Relaxed surfaces of MgTe (F-43m)

Miller indices refer to the conventional cell with roughly a = 6.4 Å. A slab's termination, or an adsorbate's site, needn't be the most stable one. Unless it was free, the lattice is the bulk crystal's, which may come from another functional.

A (110) slab (10 Mg and 10 Te atoms), relaxed in r2SCAN+rVV10 with the first 4 atoms held:
20
Lattice="4.5547 0 0 0 6.4413 0 0 0 34.8162" pbc="T T F"
Mg 0 0 16.269
Te 2.277 1.61 16.269
Mg 2.277 3.221 18.547
Te 0 4.831 18.547
Te 2.277 1.752 6.976
Mg 0 0.455 7.688
Mg 2.277 3.195 9.33
Te 0 4.814 9.479
Te 2.277 1.619 11.676
Mg 0 6.437 11.756
Mg 2.277 3.204 13.975
Te 0 4.815 14.01
Te 2.277 1.595 20.806
Mg 0 6.425 20.841
Mg 2.277 3.217 23.061
Te 0 4.84 23.14
Te 2.277 1.593 25.337
Mg 0 6.416 25.486
Mg 2.277 3.675 27.128
Te 0 4.972 27.841
